Relaxed structures from a DFT study of Al at the Σ9 (221)[1-10] symmetric tilt grain boundary in bcc Mo

They can include metastable forms and reference structures, such as a clean host or a free molecule. Learned potentials proposed many of the starting structures, and made any amorphous part.

A periodic cell (1 Al and 143 Mo atoms), relaxed in r2SCAN with the first 21 atoms held:
144
Lattice="6.6838 6.6838 0 -6.6838 6.6838 0 0 0 25.7116" pbc="T T T"
Mo -2.228 5.874 0.525
Mo 2.228 5.874 0.525
Mo 0 12.558 0.525
Mo 0 4.36 0.55
Mo -2.228 11.044 0.55
Mo 2.228 11.044 0.55
Mo -2.228 2.847 0.97
Mo 2.228 2.847 0.97
Mo 0 9.531 0.97
Mo 0 1.44 1.784
Mo -2.228 8.124 1.784
Mo 2.228 8.124 1.784
Mo -2.228 5.255 23.908
Mo 2.228 5.255 23.908
Mo 0 11.939 23.908
Mo -4.456 6.87 24.622
Mo 0 6.87 24.622
Mo 4.456 6.87 24.622
Mo 0 1.664 24.924
Mo -2.228 8.348 24.924
Mo 2.228 8.348 24.924
Mo -4.455 6.612 2.283
Mo 0.001 6.611 2.282
Mo 4.456 6.611 2.283
Mo -2.228 5.048 2.84
Mo 2.228 5.047 2.839
Mo 0.001 11.732 2.84
Mo 0 3.6 3.254
Mo -2.226 10.284 3.253
Mo 2.228 10.284 3.254
Mo -4.455 8.803 3.809
Mo 0 8.803 3.807
Mo 4.458 8.802 3.807
Mo 0 0.65 4.372
Mo -2.227 7.334 4.371
Mo 2.227 7.335 4.372
Mo -4.456 5.833 4.879
Mo 0.001 5.831 4.879
Mo 4.456 5.83 4.879
Mo -2.229 4.341 5.395
Mo 2.228 4.339 5.394
Mo 0 11.025 5.395
Mo -0.001 2.857 5.924
Mo -2.226 9.54 5.924
Mo 2.229 9.541 5.92
Mo -4.456 8.06 6.447
Mo -0.002 8.058 6.449
Mo 4.457 8.057 6.449
Mo -2.225 6.564 6.978
Mo 2.228 6.564 6.98
Mo -0.001 13.249 6.978
Mo -4.455 5.086 7.509
Mo 0.002 5.084 7.502
Mo 4.456 5.083 7.503
Mo -2.231 3.591 8.025
Mo 2.228 3.591 8.025
Mo 0.005 10.274 8.026
Mo -0.001 2.117 8.546
Mo -2.227 8.802 8.546
Mo 2.228 8.805 8.539
Mo -4.455 7.297 9.081
Mo 0 7.301 9.081
Mo 4.457 7.301 9.081
Mo -2.219 5.824 9.602
Mo 2.228 5.829 9.589
Mo -0.008 12.509 9.601
Mo -0.003 4.347 10.156
Mo -2.225 11.032 10.155
Mo 2.228 11.037 10.171
Mo -2.233 2.862 10.661
Mo 2.229 2.862 10.651
Mo 0.004 9.546 10.661
Mo 2.23 8.115 11.016
Mo 0.006 1.44 11.058
Mo -2.23 8.122 11.059
Mo -4.456 6.506 11.756
Mo 0.039 6.518 11.784
Mo 4.417 6.518 11.783
Mo -2.209 5.044 12.079
Mo 2.228 5.049 12.082
Mo -0.017 11.728 12.079
Mo -0.007 0.785 13.384
Mo -2.217 2.314 13.415
Mo 2.228 2.303 13.398
Al 2.227 7.433 13.369
Mo -2.222 7.469 13.384
Mo -0.011 8.998 13.415
Mo -0.034 3.812 13.793
Mo 2.227 10.439 13.791
Mo -2.197 10.496 13.791
Mo 2.227 5.2 14.649
Mo -2.246 5.223 14.653
Mo 0.014 11.907 14.652
Mo -4.457 6.734 15.13
Mo 0.04 6.741 15.089
Mo 4.415 6.74 15.091
Mo 0.004 1.617 15.695
Mo -2.235 8.302 15.696
Mo 2.226 8.301 15.699
Mo -2.232 3.061 16.101
Mo 2.227 3.061 16.106
Mo 0.003 9.745 16.101
Mo -4.457 4.544 16.658
Mo -0.011 4.547 16.655
Mo 4.464 4.548 16.655
Mo -2.218 6.022 17.214
Mo 2.225 6.021 17.224
Mo -0.013 12.705 17.214
Mo -4.457 7.51 17.731
Mo 0 7.518 17.723
Mo 4.453 7.519 17.723
Mo 0 2.334 18.238
Mo -2.231 9.018 18.238
Mo 2.226 9.012 18.244
Mo -2.232 3.813 18.772
Mo 2.227 3.814 18.766
Mo 0.001 10.498 18.772
Mo -4.457 5.298 19.288
Mo -0.002 5.3 19.294
Mo 4.454 5.3 19.293
Mo -0.005 0.108 19.831
Mo -2.226 6.792 19.831
Mo 2.227 6.79 19.827
Mo -0.001 8.276 20.347
Mo 4.457 8.276 20.347
Mo -4.456 8.275 20.352
Mo -0.001 3.087 20.869
Mo -2.229 9.771 20.869
Mo 2.226 9.771 20.874
Mo -2.23 4.565 21.386
Mo 2.227 4.564 21.386
Mo 0 11.248 21.385
Mo -4.457 6.066 21.933
Mo 0 6.064 21.935
Mo 4.454 6.064 21.936
Mo -0.002 0.859 22.446
Mo -2.228 7.542 22.446
Mo 2.227 7.543 22.443
Mo -2.228 2.338 23.015
Mo 2.227 2.34 23.011
Mo -0.002 9.022 23.016
Mo -0.002 3.827 23.493
Mo -2.229 10.51 23.492
Mo 2.227 10.51 23.491

A periodic cell (1 Al and 143 Mo atoms), relaxed in r2SCAN with the first 21 atoms held:
144
Lattice="6.6838 6.6838 0 -6.6838 6.6838 0 0 0 25.7116" pbc="T T T"
Mo -2.228 5.874 0.525
Mo 2.228 5.874 0.525
Mo 0 12.558 0.525
Mo 0 4.36 0.55
Mo -2.228 11.044 0.55
Mo 2.228 11.044 0.55
Mo -2.228 2.847 0.97
Mo 2.228 2.847 0.97
Mo 0 9.531 0.97
Mo 0 1.44 1.784
Mo -2.228 8.124 1.784
Mo 2.228 8.124 1.784
Mo -2.228 5.255 23.908
Mo 2.228 5.255 23.908
Mo 0 11.939 23.908
Mo -4.456 6.87 24.622
Mo 0 6.87 24.622
Mo 4.456 6.87 24.622
Mo 0 1.664 24.924
Mo -2.228 8.348 24.924
Mo 2.228 8.348 24.924
Mo -4.455 6.611 2.275
Mo 0 6.613 2.278
Mo 4.454 6.612 2.275
Mo -2.228 5.049 2.841
Mo 2.229 5.05 2.841
Mo 0.001 11.733 2.843
Mo -2.226 10.284 3.249
Mo 2.227 10.284 3.249
Mo 0.001 3.602 3.251
Mo -4.457 8.805 3.808
Mo 0 8.803 3.808
Mo 4.457 8.804 3.809
Mo 0 0.651 4.36
Mo -2.23 7.334 4.368
Mo 2.228 7.334 4.368
Mo -4.456 5.832 4.885
Mo 0 5.831 4.879
Mo 4.457 5.832 4.884
Mo -2.232 4.338 5.391
Mo 2.231 4.338 5.391
Mo -0.001 11.021 5.395
Mo 0 2.856 5.927
Mo -2.23 9.539 5.924
Mo 2.229 9.538 5.924
Mo -4.462 8.057 6.444
Mo -0.001 8.055 6.445
Mo 4.46 8.057 6.444
Mo -2.229 6.565 6.985
Mo 2.229 6.564 6.985
Mo 0 13.247 6.984
Mo -4.458 5.08 7.509
Mo 0 5.077 7.496
Mo 4.46 5.081 7.509
Mo -2.239 3.593 8.032
Mo 2.239 3.592 8.031
Mo 0 10.271 8.013
Mo 0 2.121 8.543
Mo -2.239 8.794 8.531
Mo 2.239 8.794 8.53
Mo -4.461 7.303 9.083
Mo 0 7.283 9.073
Mo 4.46 7.303 9.083
Mo -2.233 5.821 9.594
Mo 2.232 5.82 9.595
Mo 0 12.522 9.579
Mo 0 4.343 10.171
Mo -2.186 11.036 10.19
Mo 2.183 11.035 10.191
Mo -2.237 2.875 10.648
Mo 2.237 2.874 10.649
Mo -0.001 9.479 10.596
Mo 0.001 1.46 11.051
Mo -2.238 8.111 11.051
Mo 2.241 8.112 11.052
Mo -4.436 6.544 11.766
Mo 0.001 6.481 11.767
Mo 4.436 6.547 11.764
Mo -2.245 5.03 12.09
Mo 2.245 5.03 12.09
Al -0.001 11.602 12.08
Mo -0.001 0.755 13.338
Mo -2.22 2.312 13.411
Mo 2.219 2.311 13.411
Mo -2.204 7.476 13.384
Mo 2.203 7.475 13.384
Mo 0 9.018 13.369
Mo -0.001 3.814 13.806
Mo -2.245 10.503 13.79
Mo 2.245 10.502 13.791
Mo 0 11.91 14.635
Mo -2.221 5.224 14.652
Mo 2.221 5.224 14.653
Mo -4.437 6.737 15.113
Mo 4.437 6.738 15.113
Mo -0.001 6.752 15.133
Mo -0.001 1.617 15.66
Mo -2.227 8.313 15.694
Mo 2.226 8.314 15.694
Mo -2.227 3.064 16.098
Mo 2.226 3.064 16.098
Mo 0 9.767 16.101
Mo 0 4.544 16.661
Mo -4.459 4.556 16.653
Mo 4.459 4.556 16.654
Mo -2.228 6.024 17.221
Mo 2.225 6.024 17.221
Mo -0.001 12.722 17.216
Mo -4.459 7.526 17.723
Mo 0 7.527 17.73
Mo 4.457 7.526 17.724
Mo -0.001 2.333 18.24
Mo -2.228 9.021 18.245
Mo 2.226 9.022 18.245
Mo -2.23 3.819 18.772
Mo 2.229 3.818 18.772
Mo 0 10.505 18.771
Mo -4.459 5.307 19.292
Mo -0.001 5.302 19.295
Mo 4.456 5.306 19.293
Mo -0.001 0.111 19.831
Mo -2.23 6.796 19.831
Mo 2.229 6.796 19.831
Mo -4.455 8.28 20.354
Mo 0 8.279 20.353
Mo 4.455 8.28 20.353
Mo 0 3.089 20.866
Mo -2.227 9.774 20.867
Mo 2.226 9.774 20.868
Mo -2.229 4.566 21.387
Mo 2.228 4.566 21.387
Mo -0.001 11.252 21.387
Mo -4.457 6.066 21.934
Mo -0.001 6.065 21.933
Mo 4.455 6.065 21.934
Mo -0.001 0.862 22.446
Mo -2.229 7.544 22.446
Mo 2.227 7.544 22.446
Mo -2.229 2.341 23.007
Mo 2.227 2.341 23.008
Mo -0.001 9.023 23.009
Mo -0.001 3.826 23.493
Mo -2.229 10.51 23.492
Mo 2.227 10.51 23.493

A periodic cell (1 Al and 144 Mo atoms), relaxed in r2SCAN with the first 21 atoms held:
145
Lattice="6.6838 6.6838 0 -6.6838 6.6838 0 0 0 25.7116" pbc="T T T"
Mo -2.228 5.874 0.525
Mo 2.228 5.874 0.525
Mo 0 12.558 0.525
Mo 0 4.36 0.55
Mo -2.228 11.044 0.55
Mo 2.228 11.044 0.55
Mo -2.228 2.847 0.97
Mo 2.228 2.847 0.97
Mo 0 9.531 0.97
Mo 0 1.44 1.784
Mo -2.228 8.124 1.784
Mo 2.228 8.124 1.784
Mo -2.228 5.255 23.908
Mo 2.228 5.255 23.908
Mo 0 11.939 23.908
Mo -4.456 6.87 24.622
Mo 0 6.87 24.622
Mo 4.456 6.87 24.622
Mo 0 1.664 24.924
Mo -2.228 8.348 24.924
Mo 2.228 8.348 24.924
Mo -4.456 6.605 2.262
Mo 0.001 6.604 2.262
Mo 4.457 6.603 2.264
Mo -2.229 5.035 2.824
Mo 2.226 5.034 2.82
Mo 0.001 11.718 2.821
Mo -0.003 3.59 3.236
Mo -2.229 10.273 3.232
Mo 2.231 10.274 3.236
Mo -4.459 8.788 3.783
Mo 0.002 8.788 3.783
Mo 4.456 8.791 3.781
Mo -0.001 0.633 4.346
Mo -2.229 7.315 4.344
Mo 2.227 7.317 4.346
Mo -4.458 5.808 4.849
Mo 0 5.809 4.849
Mo 4.455 5.816 4.839
Mo -2.229 4.321 5.367
Mo 2.22 4.315 5.36
Mo 0.005 10.998 5.36
Mo -0.008 2.83 5.889
Mo -2.229 9.512 5.878
Mo 2.234 9.513 5.889
Mo -4.464 8.024 6.407
Mo 0.005 8.024 6.407
Mo 4.455 8.037 6.412
Mo -2.229 6.523 6.938
Mo 2.228 6.539 6.939
Mo -0.002 13.223 6.94
Mo 4.456 5.066 7.418
Mo -4.458 5.046 7.473
Mo 0.001 5.046 7.474
Mo 2.209 3.549 7.958
Mo -2.229 3.554 7.993
Mo 0.016 10.233 7.958
Mo -2.229 8.744 8.433
Mo -0.005 2.075 8.506
Mo 2.23 8.759 8.505
Mo -4.474 7.249 9.031
Mo 0.016 7.248 9.031
Mo 4.454 7.28 9.042
Mo -2.23 5.745 9.549
Mo 2.218 5.796 9.562
Mo 0.006 12.479 9.562
Mo -2.229 11.024 9.867
Mo 0.005 4.303 10.143
Mo 2.22 10.987 10.142
Mo -2.231 2.815 10.607
Mo 2.214 2.795 10.566
Mo 0.009 9.479 10.566
Mo -2.23 7.904 10.909
Mo 0.007 1.401 11.038
Mo 2.219 8.086 11.038
Mo 4.455 6.476 11.73
Mo -4.464 6.43 11.792
Mo 0.005 6.431 11.79
Mo -2.228 4.978 12.08
Mo 2.259 4.987 12.069
Al -2.23 10.106 12.125
Mo -0.035 11.671 12.069
Mo -0.022 0.822 13.384
Mo -2.23 2.336 13.425
Mo 2.187 2.349 13.42
Mo 2.247 7.504 13.383
Mo -2.229 7.628 13.376
Mo 0.037 9.034 13.42
Mo -0.012 3.864 13.874
Mo 2.234 10.547 13.873
Mo -2.23 10.652 14.441
Mo -2.231 5.311 14.627
Mo 2.18 5.301 14.704
Mo 0.042 11.986 14.704
Mo -4.456 6.802 15.16
Mo -0.004 6.805 15.16
Mo 4.454 6.825 15.181
Mo -0.001 1.67 15.709
Mo 2.224 8.353 15.708
Mo -2.23 8.338 15.753
Mo -2.231 3.124 16.129
Mo 2.183 3.107 16.192
Mo 0.041 9.79 16.192
Mo -4.439 4.596 16.695
Mo -0.021 4.597 16.695
Mo 4.453 4.624 16.816
Mo -2.23 6.061 17.246
Mo 2.215 6.077 17.274
Mo 0.007 12.761 17.274
Mo -4.457 7.567 17.77
Mo -0.003 7.567 17.769
Mo 4.454 7.586 17.775
Mo -0.016 2.371 18.286
Mo -2.23 9.047 18.308
Mo 2.238 9.055 18.286
Mo -2.23 3.864 18.807
Mo 2.211 3.853 18.822
Mo 0.014 10.537 18.822
Mo -4.457 5.333 19.329
Mo -0.005 5.333 19.329
Mo 4.454 5.344 19.356
Mo 0.001 0.146 19.867
Mo -2.23 6.824 19.864
Mo 2.223 6.831 19.866
Mo -4.46 8.303 20.385
Mo 0.002 8.304 20.386
Mo 4.454 8.309 20.392
Mo -0.007 3.115 20.897
Mo -2.23 9.797 20.901
Mo 2.232 9.798 20.898
Mo -2.23 4.587 21.409
Mo 2.224 4.585 21.417
Mo 0 11.269 21.417
Mo -4.457 6.084 21.957
Mo -0.002 6.084 21.957
Mo 4.454 6.085 21.958
Mo -0.001 0.875 22.465
Mo -2.23 7.557 22.465
Mo 2.225 7.558 22.465
Mo -2.228 2.355 23.032
Mo 2.226 2.354 23.029
Mo 0 9.038 23.028
Mo -0.003 3.834 23.511
Mo -2.229 10.516 23.514
Mo 2.228 10.517 23.511

A periodic cell (1 Al and 143 Mo atoms), relaxed in r2SCAN with the first 21 atoms held:
144
Lattice="6.6838 6.6838 0 -6.6838 6.6838 0 0 0 25.7116" pbc="T T T"
Mo -2.228 5.874 0.525
Mo 2.228 5.874 0.525
Mo 0 12.558 0.525
Mo 0 4.36 0.55
Mo -2.228 11.044 0.55
Mo 2.228 11.044 0.55
Mo -2.228 2.847 0.97
Mo 2.228 2.847 0.97
Mo 0 9.531 0.97
Mo 0 1.44 1.784
Mo -2.228 8.124 1.784
Mo 2.228 8.124 1.784
Mo -2.228 5.255 23.908
Mo 2.228 5.255 23.908
Mo 0 11.939 23.908
Mo -4.456 6.87 24.622
Mo 0 6.87 24.622
Mo 4.456 6.87 24.622
Mo 0 1.664 24.924
Mo -2.228 8.348 24.924
Mo 2.228 8.348 24.924
Mo -4.456 6.604 2.278
Mo 0.001 6.602 2.274
Mo 4.456 6.602 2.276
Mo -2.23 5.034 2.84
Mo 2.227 5.03 2.837
Mo 0.002 11.718 2.84
Mo 2.227 10.269 3.247
Mo -0.002 3.585 3.254
Mo -2.227 10.269 3.255
Mo -4.456 8.78 3.808
Mo -0.001 8.781 3.815
Mo 4.458 8.78 3.815
Mo -0.002 0.623 4.366
Mo -2.227 7.307 4.366
Mo 2.227 7.307 4.367
Mo -4.456 5.806 4.889
Mo -0.003 5.8 4.878
Mo 4.458 5.8 4.878
Mo -2.235 4.309 5.391
Mo 2.227 4.306 5.394
Mo 0.004 10.993 5.392
Mo 0.004 2.821 5.931
Mo -2.233 9.505 5.93
Mo 2.228 9.507 5.918
Mo -4.458 8.011 6.441
Mo -0.006 8.019 6.438
Mo 4.46 8.018 6.439
Mo -2.218 6.523 6.996
Mo 2.227 6.514 6.961
Mo -0.012 13.208 6.995
Mo -4.456 5.044 7.513
Mo -0.017 5.036 7.498
Mo 4.473 5.035 7.498
Mo -2.226 3.541 8.03
Mo 2.228 3.538 8.027
Mo -0.004 10.224 8.03
Mo -0.005 2.065 8.533
Mo -2.225 8.749 8.533
Mo 2.227 8.771 8.46
Mo -4.457 7.243 9.096
Mo 0.034 7.239 9.117
Mo 4.419 7.239 9.117
Mo 2.227 5.709 9.543
Mo -2.235 5.775 9.61
Mo 0.005 12.458 9.61
Mo -0.026 4.269 10.175
Mo -2.203 10.954 10.176
Mo 2.227 10.959 10.17
Mo 2.226 2.788 10.632
Mo -2.244 2.803 10.666
Mo 0.012 9.486 10.666
Al 2.227 7.936 10.854
Mo -0.012 1.389 11.04
Mo -2.217 8.073 11.039
Mo -4.455 6.448 11.813
Mo 0.032 6.438 11.84
Mo 4.423 6.439 11.839
Mo 2.228 4.992 12.026
Mo -2.225 4.991 12.093
Mo -0.003 11.677 12.093
Mo 2.229 7.693 13.309
Mo -0.003 0.839 13.371
Mo 2.228 2.368 13.413
Mo -2.222 7.524 13.37
Mo -2.201 2.397 13.461
Mo -0.027 9.081 13.46
Mo -0.001 3.883 13.83
Mo -2.231 10.568 13.828
Mo 2.227 10.598 13.827
Mo 2.227 5.363 14.564
Mo -2.229 5.307 14.655
Mo -0.003 11.991 14.656
Mo -4.456 6.796 15.148
Mo 0.003 6.807 15.127
Mo 4.453 6.807 15.127
Mo 0.007 1.677 15.692
Mo 2.227 8.346 15.668
Mo -2.237 8.36 15.692
Mo -2.226 3.127 16.107
Mo 2.227 3.139 16.089
Mo -0.003 9.81 16.108
Mo -4.457 4.598 16.675
Mo 0.013 4.61 16.653
Mo 4.441 4.61 16.654
Mo -2.228 6.075 17.229
Mo 2.226 6.076 17.203
Mo -0.003 12.758 17.229
Mo -4.457 7.573 17.734
Mo 0.001 7.575 17.727
Mo 4.452 7.575 17.727
Mo 0 2.381 18.245
Mo -2.231 9.065 18.245
Mo 2.227 9.062 18.249
Mo -2.224 3.859 18.776
Mo 2.227 3.86 18.772
Mo -0.006 10.543 18.776
Mo -4.458 5.343 19.301
Mo 0.003 5.342 19.292
Mo 4.45 5.342 19.292
Mo -0.002 0.147 19.833
Mo -2.229 6.831 19.833
Mo 2.227 6.828 19.829
Mo -4.456 8.312 20.355
Mo -0.001 8.308 20.356
Mo 4.456 8.309 20.356
Mo 0 3.117 20.871
Mo -2.23 9.801 20.871
Mo 2.227 9.8 20.868
Mo -2.228 4.59 21.387
Mo 2.227 4.591 21.386
Mo -0.003 11.273 21.387
Mo -4.457 6.083 21.936
Mo 0 6.084 21.936
Mo 4.454 6.085 21.936
Mo -0.001 0.876 22.448
Mo -2.229 7.56 22.448
Mo 2.227 7.559 22.447
Mo -2.229 2.354 23.007
Mo 2.228 2.352 23.01
Mo 0 9.037 23.008
Mo -0.001 3.835 23.494
Mo -2.229 10.519 23.494
Mo 2.227 10.518 23.493

A periodic cell (1 Al and 143 Mo atoms), relaxed in r2SCAN with the first 21 atoms held:
144
Lattice="6.6838 6.6838 0 -6.6838 6.6838 0 0 0 25.7116" pbc="T T T"
Mo -2.228 5.874 0.525
Mo 2.228 5.874 0.525
Mo 0 12.558 0.525
Mo 0 4.36 0.55
Mo -2.228 11.044 0.55
Mo 2.228 11.044 0.55
Mo -2.228 2.847 0.97
Mo 2.228 2.847 0.97
Mo 0 9.531 0.97
Mo 0 1.44 1.784
Mo -2.228 8.124 1.784
Mo 2.228 8.124 1.784
Mo -2.228 5.255 23.908
Mo 2.228 5.255 23.908
Mo 0 11.939 23.908
Mo -4.456 6.87 24.622
Mo 0 6.87 24.622
Mo 4.456 6.87 24.622
Mo 0 1.664 24.924
Mo -2.228 8.348 24.924
Mo 2.228 8.348 24.924
Mo -4.456 6.609 2.279
Mo 0.001 6.609 2.281
Mo 4.456 6.61 2.279
Mo -2.229 5.044 2.839
Mo 2.228 5.044 2.839
Mo 0 11.728 2.839
Mo 0.001 3.596 3.252
Mo -2.228 10.28 3.252
Mo 2.228 10.28 3.253
Mo -4.455 8.798 3.807
Mo 0 8.798 3.807
Mo 4.456 8.798 3.807
Mo -0.001 0.643 4.369
Mo -2.228 7.327 4.371
Mo 2.227 7.327 4.371
Mo -4.455 5.825 4.879
Mo 0 5.825 4.878
Mo 4.455 5.825 4.879
Mo -2.229 4.332 5.392
Mo 2.228 4.332 5.392
Mo -0.001 11.016 5.393
Mo 0 2.848 5.921
Mo -2.227 9.532 5.921
Mo 2.227 9.532 5.921
Mo -4.455 8.049 6.445
Mo -0.001 8.048 6.446
Mo 4.454 8.049 6.445
Mo -2.227 6.557 6.981
Mo 2.226 6.557 6.981
Mo 0 13.24 6.978
Mo -4.456 5.074 7.502
Mo 0.001 5.074 7.502
Mo 4.457 5.073 7.503
Mo -2.23 3.579 8.016
Mo 2.23 3.579 8.017
Mo 0.001 10.264 8.02
Mo 0 2.104 8.532
Mo -2.225 8.788 8.54
Mo 2.225 8.788 8.541
Mo -4.455 7.287 9.082
Mo 0 7.291 9.093
Mo 4.455 7.287 9.082
Mo -2.225 5.811 9.596
Mo 2.225 5.811 9.596
Mo 0 12.496 9.597
Mo 0 4.329 10.15
Mo -2.225 11.017 10.163
Mo 2.225 11.016 10.165
Mo -2.227 2.844 10.633
Mo 2.226 2.844 10.635
Mo -0.001 9.532 10.656
Mo 0 1.419 11.044
Mo -2.237 8.103 11.056
Mo 2.238 8.102 11.057
Mo -4.444 6.484 11.776
Mo 0 6.482 11.794
Mo 4.445 6.486 11.774
Mo -2.218 5.008 12.064
Mo 2.218 5.01 12.064
Mo 0 11.706 12.08
Mo 0 0.817 13.38
Mo -2.23 2.323 13.404
Mo 2.228 2.321 13.403
Mo -2.203 7.512 13.399
Mo 2.204 7.51 13.4
Mo 0 9.025 13.395
Mo -2.237 10.544 13.804
Mo 2.23 10.543 13.807
Mo -0.002 3.864 13.882
Mo -2.262 5.239 14.634
Mo 2.259 5.237 14.635
Mo -0.003 11.937 14.649
Al -0.001 6.774 15.04
Mo -4.456 6.755 15.145
Mo 4.455 6.754 15.146
Mo -0.002 1.634 15.692
Mo -2.238 8.319 15.714
Mo 2.237 8.32 15.714
Mo -2.244 3.08 16.109
Mo 2.242 3.079 16.109
Mo -0.001 9.747 16.098
Mo -4.465 4.562 16.664
Mo -0.002 4.553 16.651
Mo 4.462 4.561 16.665
Mo -2.195 6.041 17.204
Mo 2.192 6.042 17.204
Mo -0.002 12.715 17.223
Mo -4.462 7.537 17.733
Mo -0.001 7.547 17.738
Mo 4.46 7.537 17.734
Mo -0.001 2.35 18.237
Mo -2.23 9.034 18.255
Mo 2.227 9.033 18.255
Mo -2.231 3.829 18.773
Mo 2.228 3.828 18.773
Mo -0.001 10.514 18.779
Mo -4.45 5.315 19.288
Mo -0.002 5.31 19.298
Mo 4.445 5.315 19.288
Mo -0.001 0.114 19.838
Mo -2.23 6.802 19.832
Mo 2.228 6.802 19.833
Mo -4.461 8.287 20.351
Mo -0.001 8.284 20.352
Mo 4.461 8.288 20.351
Mo -0.002 3.096 20.869
Mo -2.228 9.778 20.87
Mo 2.226 9.778 20.871
Mo -2.229 4.571 21.386
Mo 2.227 4.571 21.386
Mo -0.002 11.252 21.383
Mo -4.455 6.067 21.938
Mo -0.001 6.071 21.933
Mo 4.453 6.067 21.939
Mo -0.001 0.862 22.447
Mo -2.228 7.548 22.441
Mo 2.226 7.548 22.442
Mo -2.229 2.342 23.012
Mo 2.228 2.342 23.012
Mo -0.001 9.029 23.022
Mo -0.001 3.828 23.494
Mo -2.229 10.512 23.493
Mo 2.226 10.513 23.492

A periodic cell (1 Al and 143 Mo atoms), relaxed in r2SCAN with the first 21 atoms held:
144
Lattice="6.6838 6.6838 0 -6.6838 6.6838 0 0 0 25.7116" pbc="T T T"
Mo -2.228 5.874 0.525
Mo 2.228 5.874 0.525
Mo 0 12.558 0.525
Mo 0 4.36 0.55
Mo -2.228 11.044 0.55
Mo 2.228 11.044 0.55
Mo -2.228 2.847 0.97
Mo 2.228 2.847 0.97
Mo 0 9.531 0.97
Mo 0 1.44 1.784
Mo -2.228 8.124 1.784
Mo 2.228 8.124 1.784
Mo -2.228 5.255 23.908
Mo 2.228 5.255 23.908
Mo 0 11.939 23.908
Mo -4.456 6.87 24.622
Mo 0 6.87 24.622
Mo 4.456 6.87 24.622
Mo 0 1.664 24.924
Mo -2.228 8.348 24.924
Mo 2.228 8.348 24.924
Mo -4.455 6.614 2.27
Mo 0 6.61 2.278
Mo 4.456 6.611 2.278
Mo -2.229 5.049 2.844
Mo 2.228 5.044 2.84
Mo 0.001 11.733 2.844
Mo -2.226 10.281 3.25
Mo -0.001 3.597 3.25
Mo 2.228 10.283 3.252
Mo -4.455 8.798 3.811
Mo -0.001 8.8 3.806
Mo 4.459 8.801 3.806
Mo 0 0.645 4.37
Mo -2.229 7.329 4.37
Mo 2.228 7.329 4.37
Mo -4.456 5.827 4.88
Mo 0.005 5.828 4.882
Mo 4.452 5.829 4.882
Mo -2.225 4.332 5.388
Mo 2.228 4.333 5.389
Mo -0.002 11.016 5.388
Mo -0.005 2.855 5.929
Mo -2.221 9.538 5.929
Mo 2.229 9.532 5.911
Mo -4.456 8.057 6.438
Mo -0.003 8.051 6.445
Mo 4.46 8.052 6.445
Mo -2.225 6.563 6.972
Mo 2.229 6.562 6.99
Mo -0.002 13.247 6.972
Mo -4.455 5.075 7.485
Mo 0.006 5.08 7.502
Mo 4.453 5.08 7.501
Mo -2.252 3.588 8.035
Mo 2.23 3.58 8.023
Mo 0.026 10.271 8.033
Mo 0.012 2.111 8.528
Mo -2.237 8.795 8.529
Mo 2.228 8.787 8.526
Mo -4.454 7.264 9.08
Mo -0.011 7.286 9.083
Mo 4.468 7.285 9.083
Mo -2.223 5.823 9.58
Mo 2.229 5.827 9.604
Mo -0.003 12.506 9.58
Mo 0 4.343 10.161
Mo -2.225 11.026 10.161
Al 2.23 10.991 10.199
Mo -2.179 2.824 10.631
Mo 2.229 2.869 10.638
Mo -0.044 9.508 10.633
Mo 2.23 8.137 11.04
Mo 0.008 1.435 11.051
Mo -2.231 8.119 11.052
Mo -0.014 6.476 11.795
Mo 4.472 6.478 11.793
Mo -4.454 6.553 11.767
Mo -2.297 5.019 12.034
Mo 0.073 11.702 12.033
Mo 2.23 5.028 12.079
Mo -0.011 0.805 13.374
Mo -2.236 2.322 13.4
Mo 2.227 2.322 13.412
Mo -2.218 7.491 13.375
Mo 2.228 7.493 13.378
Mo 0.005 9.005 13.4
Mo -0.007 3.835 13.793
Mo -2.227 10.519 13.793
Mo 2.225 10.507 13.881
Mo -2.22 5.235 14.631
Mo 2.225 5.236 14.643
Mo -0.015 11.919 14.632
Mo 0.003 6.748 15.136
Mo 4.45 6.747 15.135
Mo -4.458 6.75 15.122
Mo -0.003 1.632 15.687
Mo -2.23 8.315 15.688
Mo 2.225 8.311 15.695
Mo -2.224 3.078 16.104
Mo 2.226 3.079 16.101
Mo -0.008 9.763 16.105
Mo -4.458 4.563 16.65
Mo -0.001 4.56 16.66
Mo 4.452 4.56 16.661
Mo -2.232 6.03 17.219
Mo 2.225 6.031 17.225
Mo -0.003 12.714 17.219
Mo -4.458 7.532 17.727
Mo -0.002 7.534 17.732
Mo 4.454 7.534 17.731
Mo -0.002 2.34 18.244
Mo -2.231 9.024 18.244
Mo 2.226 9.027 18.246
Mo -2.231 3.826 18.774
Mo 2.225 3.825 18.775
Mo -0.001 10.51 18.773
Mo -4.459 5.31 19.295
Mo -0.004 5.308 19.296
Mo 4.455 5.309 19.296
Mo -0.001 0.117 19.831
Mo -2.231 6.801 19.831
Mo 2.226 6.801 19.833
Mo -4.457 8.284 20.354
Mo -0.002 8.284 20.355
Mo 4.456 8.283 20.354
Mo -0.001 3.094 20.87
Mo -2.229 9.778 20.869
Mo 2.226 9.777 20.87
Mo -2.229 4.568 21.388
Mo 2.226 4.57 21.389
Mo -0.001 11.253 21.389
Mo -4.457 6.068 21.935
Mo -0.002 6.069 21.935
Mo 4.455 6.069 21.935
Mo -0.001 0.862 22.446
Mo -2.23 7.546 22.446
Mo 2.226 7.546 22.447
Mo -2.229 2.342 23.011
Mo 2.227 2.342 23.01
Mo -0.002 9.026 23.011
Mo -0.002 3.828 23.494
Mo -2.23 10.511 23.494
Mo 2.226 10.511 23.494
